Relaxed structures: P4/mcc NbTe4(100) on P6/mmm YCu5(10-10)

3 cells of NbTe4(100) on 7 of YCu5(10-10), with [01-1] along [1-21-6]; the film is strained by +4.8% and −1.2% in the plane and −0.4% along its normal. The learned potential PET-MAD placed the film on the substrate, for up to three pairs of terminations. DFT then relaxed up to 6 Å on each side of the interface, with the rest of the substrate held and the rest of the film rigid, and the same atoms of each slab alone.

The interface (105 Cu, 12 Nb, 48 Te and 21 Y atoms), relaxed in r2SCAN+rVV10:
186
Lattice="-8.0203 4.9949 0 -4.0101 -14.9846 0 0 0 38.4" pbc="T T F"
Cu -8.025 -9.99 7.283
Cu -4.015 -9.99 7.283
Cu -8.025 -4.995 7.283
Cu -4.015 -4.995 7.283
Cu -8.025 0 7.283
Cu -4.015 0 7.283
Cu -0.005 0 7.283
Cu -10.03 -11.192 7.973
Cu -6.02 -11.192 7.973
Cu -10.029 -8.786 7.973
Cu -6.019 -8.786 7.973
Cu -10.03 -6.197 7.973
Cu -6.02 -6.197 7.973
Cu -2.009 -6.197 7.973
Cu -10.029 -3.791 7.973
Cu -6.019 -3.791 7.973
Cu -2.009 -3.791 7.973
Cu -6.02 -1.202 7.973
Cu -2.009 -1.202 7.973
Cu -6.019 1.204 7.973
Cu -2.009 1.204 7.973
Cu -4.014 -12.486 8.459
Cu -8.024 -7.491 8.459
Cu -4.014 -7.491 8.459
Cu -8.024 -2.497 8.459
Cu -4.014 -2.497 8.459
Cu -8.024 2.498 8.459
Cu -4.014 2.498 8.459
Cu -6.017 -12.486 10.034
Y -8.027 -9.988 10.002
Y -4.017 -9.988 10.002
Cu -10.027 -7.491 10.034
Cu -6.017 -7.491 10.034
Cu -2.007 -7.491 10.034
Y -8.027 -4.993 10.002
Y -4.017 -4.993 10.002
Cu -6.017 -2.496 10.034
Cu -2.007 -2.496 10.034
Y -8.027 0.002 10.002
Y -4.017 0.002 10.002
Y -0.007 0.002 10.002
Cu -6.017 2.499 10.034
Cu -4.01 -12.486 11.472
Cu -8.02 -7.491 11.472
Cu -4.01 -7.491 11.472
Cu -8.02 -2.497 11.472
Cu -4.01 -2.497 11.472
Cu -8.02 2.498 11.472
Cu -4.01 2.498 11.472
Cu -6.015 -11.238 12.165
Cu -10.025 -8.741 12.165
Cu -6.015 -8.741 12.165
Cu -10.025 -6.244 12.165
Cu -6.015 -6.244 12.165
Cu -2.005 -6.244 12.165
Cu -10.025 -3.746 12.165
Cu -6.015 -3.746 12.165
Cu -2.005 -3.746 12.165
Cu -6.015 -1.249 12.165
Cu -2.005 -1.249 12.165
Cu -6.015 1.249 12.165
Cu -2.005 1.249 12.165
Cu -6.015 3.746 12.165
Cu -8.02 -9.99 12.886
Cu -4.01 -9.99 12.886
Cu -8.02 -4.995 12.886
Cu -4.01 -4.995 12.886
Cu -8.02 0 12.886
Cu -4.01 0 12.886
Cu 0 0 12.886
Y -8.001 -12.472 14.277
Y -4.024 -12.493 14.347
Cu -10.023 -9.962 14.308
Y -8.044 -7.464 14.347
Y -4.035 -7.487 14.296
Cu -10.031 -5.025 14.31
Cu -6.008 -4.984 14.336
Cu -2.026 -4.973 14.309
Y -8.007 -2.536 14.313
Cu -5.998 -0.039 14.304
Cu -1.996 -0.009 14.335
Y -8.01 2.505 14.269
Cu -6.005 -9.995 14.36
Y -4.018 -2.514 14.355
Cu -8.004 -0.012 15.69
Cu -3.99 0.04 15.73
Cu -7.984 -9.973 15.769
Cu -4.021 -9.996 15.799
Cu -0.013 -0.019 15.798
Cu -8.029 -4.989 15.852
Cu -3.995 -4.995 15.881
Cu -9.979 -11.229 16.374
Cu -6.043 -6.239 16.42
Cu -1.949 -6.238 16.399
Cu -10.055 -3.75 16.376
Cu -6.037 1.268 16.354
Cu -5.966 -13.732 16.506
Cu -10.026 -8.774 16.468
Cu -6.022 -8.701 16.546
Cu -10.029 -6.258 16.473
Cu -1.956 -3.76 16.492
Cu -6.012 -3.734 16.469
Cu -5.97 -1.243 16.519
Cu -2.063 -1.233 16.549
Cu -6.001 -11.2 16.621
Cu -4.02 -7.364 17.085
Cu -7.988 -2.508 17.109
Cu -3.987 2.398 17.08
Cu -8.039 2.62 17.066
Cu -3.987 -12.442 17.22
Cu -8.001 -7.5 17.189
Cu -3.984 -2.659 17.235
Cu -10.064 -2.66 18.407
Cu -6.031 2.621 18.407
Y -7.841 0.207 18.535
Y -8.052 -10.255 18.626
Cu -9.979 -7.671 18.576
Y -4.168 -0.139 18.558
Cu -6.049 -12.527 18.689
Y -11.859 -10.014 18.718
Y -4.31 -9.659 18.671
Cu -5.887 -7.121 18.696
Cu -1.916 -2.549 18.652
Cu -6.03 -2.421 18.664
Y -8.577 -5.036 18.787
Y -3.335 -5.163 18.921
Te -5.958 -4.625 19.92
Te -7.918 -7.812 20.259
Te -3.489 -11.915 20.442
Te -8.953 -1.759 20.429
Te -2.132 0.544 20.498
Te -5.955 1.448 20.536
Te -1.798 -3.374 21.14
Te -4.346 -7.624 21.195
Te -7.022 -11.353 21.619
Te -5.333 -1.504 21.644
Te -10.764 -9.976 21.829
Te -8.847 -4.875 21.983
Nb -6.719 -6.549 22.531
Nb -7.766 0 22.487
Nb -2.61 -5.762 22.553
Nb -3.944 1.058 22.646
Nb -4.924 -13.182 22.75
Nb -9.832 -7.421 22.83
Te -5.023 -4.269 23.277
Te -3.886 -10.701 23.622
Te -7.514 -9.007 23.562
Te -2.054 -0.714 23.598
Te -6.413 2.466 23.561
Te -8.777 -2.411 23.752
Te -4.511 -6.866 24.535
Te -5.708 -0.247 24.628
Te -1.459 -4.342 24.71
Te -6.803 -12.618 24.884
Te -8.276 -6.063 24.903
Te -11.133 -8.788 24.961
Te -3.533 -11.763 26.946
Te -7.718 -7.95 26.949
Te -4.87 -5.103 26.946
Te -9.054 -1.29 26.949
Te -2.371 0.375 26.949
Te -6.207 1.556 26.946
Te -7.131 -11.475 28.217
Te -10.796 -9.9 28.216
Te -4.113 -8.235 28.216
Te -8.468 -4.815 28.217
Te -1.784 -3.15 28.217
Te -5.449 -1.575 28.216
Nb -4.953 -13.181 29.041
Nb -6.29 -6.521 29.041
Nb -7.627 0.139 29.041
Nb -9.632 -7.354 29.05
Nb -2.949 -5.689 29.05
Nb -4.285 0.971 29.05
Te -3.755 -10.734 30.16
Te -7.497 -8.963 30.168
Te -5.092 -4.074 30.16
Te -8.834 -2.303 30.168
Te -2.15 -0.638 30.168
Te -6.428 2.586 30.16
Te -11.169 -8.362 31.25
Te -4.485 -6.697 31.25
Te -5.822 -0.037 31.25
Te -6.758 -13.01 31.255
Te -8.095 -6.351 31.255
Te -1.412 -4.685 31.255

The strained slab of P4/mcc NbTe4(100) alone (12 Nb and 48 Te atoms), relaxed in r2SCAN+rVV10:
60
Lattice="-8.0203 4.9949 0 -4.0101 -14.9846 0 0 0 24" pbc="T T F"
Te -3.411 -12.173 6.599
Te -7.844 -7.519 6.585
Te -2.388 0.861 6.645
Te -4.798 -5.478 6.665
Te -5.987 1.273 6.662
Te -9.057 -1.05 7.085
Te -8.467 -5.006 7.59
Te -6.982 -11.432 7.761
Te -10.805 -9.834 7.772
Te -4.189 -8.126 7.787
Te -5.383 -1.328 7.78
Te -1.728 -3.073 8.037
Nb -4.863 -13.113 8.84
Nb -9.643 -7.366 8.809
Nb -6.407 -6.547 8.826
Nb -3.232 -5.618 8.949
Nb -7.349 0.402 8.947
Nb -4.103 1.115 8.855
Te -8.798 -2.206 9.539
Te -3.723 -10.551 9.707
Te -7.471 -9.089 9.712
Te -5.303 -3.881 9.733
Te -2.041 -0.678 9.785
Te -6.284 2.893 9.778
Te -6.737 -12.588 11.01
Te -11.036 -8.65 10.999
Te -4.466 -7.016 11.023
Te -8.221 -5.972 10.958
Te -1.498 -4.25 10.986
Te -5.605 -0.276 11.015
Te -3.497 -11.697 13.083
Te -7.681 -7.884 13.086
Te -4.833 -5.037 13.083
Te -9.018 -1.224 13.086
Te -2.334 0.441 13.086
Te -6.17 1.622 13.083
Te -7.095 -11.408 14.354
Te -10.759 -9.834 14.353
Te -4.076 -8.169 14.353
Te -8.431 -4.749 14.354
Te -1.748 -3.084 14.354
Te -5.413 -1.509 14.353
Nb -4.917 -13.115 15.178
Nb -9.595 -7.288 15.188
Nb -6.253 -6.455 15.178
Nb -2.912 -5.623 15.188
Nb -7.59 0.205 15.178
Nb -4.249 1.037 15.188
Te -3.718 -10.668 16.297
Te -7.46 -8.897 16.306
Te -5.055 -4.008 16.297
Te -8.797 -2.237 16.306
Te -2.113 -0.572 16.306
Te -6.392 2.652 16.297
Te -6.722 -12.944 17.392
Te -11.132 -8.296 17.387
Te -4.449 -6.631 17.387
Te -8.059 -6.284 17.392
Te -1.375 -4.62 17.392
Te -5.785 0.029 17.387

The interface (105 Cu, 12 Nb, 48 Te and 21 Y atoms), relaxed in r2SCAN+rVV10:
186
Lattice="-8.0203 4.9949 0 -4.0101 -14.9846 0 0 0 38.4" pbc="T T F"
Y -4.012 -12.488 7.485
Cu -10.03 -9.991 7.47
Cu -6.019 -9.991 7.47
Y -8.022 -7.493 7.485
Y -4.012 -7.493 7.485
Cu -10.03 -4.996 7.47
Cu -6.019 -4.996 7.47
Cu -2.009 -4.996 7.47
Y -8.022 -2.498 7.485
Y -4.012 -2.498 7.485
Cu -6.019 -0.001 7.47
Cu -2.009 -0.001 7.47
Y -8.022 2.497 7.485
Y -4.012 2.497 7.485
Cu -8.024 -9.99 8.858
Cu -4.014 -9.99 8.858
Cu -8.024 -4.995 8.858
Cu -4.014 -4.995 8.858
Cu -8.024 0 8.858
Cu -4.014 0 8.858
Cu -0.004 0 8.858
Cu -6.018 -13.729 9.558
Cu -6.017 -11.248 9.557
Cu -10.028 -8.734 9.558
Cu -6.018 -8.735 9.558
Cu -10.027 -6.253 9.557
Cu -6.017 -6.253 9.557
Cu -2.007 -6.253 9.557
Cu -10.028 -3.74 9.558
Cu -6.018 -3.74 9.558
Cu -2.008 -3.74 9.558
Cu -6.017 -1.258 9.557
Cu -2.007 -1.258 9.557
Cu -6.018 1.255 9.558
Cu -6.017 3.736 9.557
Cu -4.012 -12.487 10.283
Cu -8.022 -7.492 10.283
Cu -4.012 -7.492 10.283
Cu -8.022 -2.497 10.283
Cu -4.012 -2.497 10.283
Cu -8.022 2.498 10.283
Cu -4.012 2.498 10.283
Y -4.01 -14.982 11.712
Cu -6.016 -12.488 11.712
Y -8.02 -9.987 11.712
Y -4.01 -9.987 11.712
Cu -10.027 -7.493 11.712
Cu -6.016 -7.493 11.712
Cu -2.006 -7.493 11.712
Y -8.02 -4.992 11.712
Y -4.01 -4.992 11.712
Cu -6.016 -2.498 11.712
Cu -2.006 -2.498 11.712
Y -8.02 0.003 11.712
Y -4.01 0.003 11.712
Cu -6.016 2.496 11.712
Cu -4.01 -12.487 13.128
Cu -8.02 -7.492 13.128
Cu -4.01 -7.492 13.128
Cu -8.02 -2.497 13.128
Cu -4.01 -2.497 13.128
Cu -8.02 2.497 13.128
Cu -4.01 2.497 13.128
Cu -6.015 -11.238 13.848
Cu -10.025 -8.741 13.848
Cu -6.015 -8.741 13.848
Cu -10.025 -6.244 13.848
Cu -6.015 -6.244 13.848
Cu -2.005 -6.244 13.848
Cu -10.025 -3.746 13.848
Cu -6.015 -3.746 13.848
Cu -2.005 -3.746 13.848
Cu -6.015 -1.249 13.848
Cu -2.005 -1.249 13.848
Cu -6.015 1.249 13.848
Cu -2.005 1.249 13.848
Cu -6.015 3.746 13.848
Cu -8.019 -9.993 14.518
Cu -3.998 -9.959 14.549
Cu -4.028 0.011 14.537
Cu -8.003 -5.001 14.573
Cu -4.005 -5.001 14.554
Cu -8.027 -0.004 14.561
Cu -0.005 -0.023 14.586
Y -4.006 -12.439 15.956
Cu -9.96 -9.997 15.998
Cu -6.034 -9.962 15.956
Y -7.985 -7.532 16.029
Cu -9.991 -5.021 15.993
Cu -5.982 -5.013 16.002
Cu -2.023 -4.997 16
Y -4.052 -2.478 16.004
Cu -2.08 0.001 15.97
Cu -6.035 0.06 15.986
Y -8.015 2.455 16.036
Y -4.052 2.514 16.025
Y -4.033 -7.504 16.067
Y -8.036 -2.485 16.051
Cu -4.016 -14.901 17.173
Cu -3.981 -9.973 17.53
Cu -7.951 -5.074 17.505
Cu -4.022 -4.933 17.511
Cu -8.063 -0.032 17.541
Cu -4.011 -0.013 17.517
Cu -8.073 -10.003 17.596
Cu -6.034 -11.308 17.863
Cu -10.012 -6.283 18.034
Cu -5.998 -3.613 18.035
Cu -6.057 -1.238 18.033
Cu -6.017 -13.709 18.053
Cu -10.076 -8.702 18.099
Cu -6.019 -8.749 18.096
Cu -5.924 -6.329 18.141
Cu -2.01 -6.35 18.058
Cu -9.905 -3.743 18.056
Cu -2.114 -3.685 18.084
Cu -1.945 -1.244 18.077
Cu -5.988 1.352 18.064
Cu -6.138 3.799 18.227
Cu -4.1 -12.463 18.828
Cu -4.045 -2.276 18.922
Cu -8.041 -12.263 19.012
Cu -3.917 -7.937 19.039
Cu -7.934 -7.476 18.953
Cu -7.988 -2.364 19.041
Te -8.126 2.267 19.333
Cu -0.098 0.006 19.464
Te -3.554 -5.633 20.11
Te -7.298 -4.764 20.146
Te -4.604 0.472 20.181
Te -5.939 -11.259 20.372
Te -10.141 -7.468 20.455
Te -9.509 -11.259 21.324
Te -6.568 -7.777 21.438
Te -7.989 -0.992 21.364
Te -2.9 -9.416 21.519
Te -4.132 -2.797 21.511
Te -1.117 0.459 21.691
Nb -6.354 1.243 22.347
Nb -7.345 -12.865 22.397
Nb -5.429 -5.272 22.397
Nb -4.247 -11.951 22.536
Nb -8.5 -5.954 22.478
Nb -2.333 -4.709 22.483
Te -0.748 -2.403 23.092
Te -9.877 -8.403 23.346
Te -7.476 -3.506 23.343
Te -6.341 -10.279 23.431
Te -3.367 -7.136 23.37
Te -4.423 -0.44 23.423
Te -8.171 0.066 24.474
Te -5.236 2.649 24.53
Te -6.781 -6.612 24.61
Te -10.608 -5.628 24.598
Te -3.983 -4.022 24.634
Te -5.508 -13.338 24.664
Te -5.968 -11.379 26.715
Te -10.152 -7.566 26.718
Te -3.469 -5.901 26.718
Te -7.304 -4.719 26.715
Te -4.805 0.759 26.718
Te -8.641 1.94 26.715
Te -9.566 -11.09 27.986
Te -2.882 -9.425 27.986
Te -6.547 -7.851 27.985
Te -4.219 -2.766 27.986
Te -7.884 -1.191 27.985
Te -1.2 0.474 27.985
Nb -7.388 -12.797 28.81
Nb -4.046 -11.965 28.82
Nb -8.725 -6.137 28.81
Nb -5.383 -5.305 28.82
Nb -2.041 -4.472 28.81
Nb -6.72 1.355 28.82
Te -6.19 -10.35 29.929
Te -9.931 -8.579 29.938
Te -3.248 -6.914 29.938
Te -7.526 -3.69 29.929
Te -0.843 -2.025 29.929
Te -4.585 -0.254 29.938
Te -5.583 -12.972 31.019
Te -6.92 -6.313 31.019
Te -10.53 -5.966 31.024
Te -3.846 -4.301 31.024
Te -8.257 0.347 31.019
Te -5.183 2.358 31.024
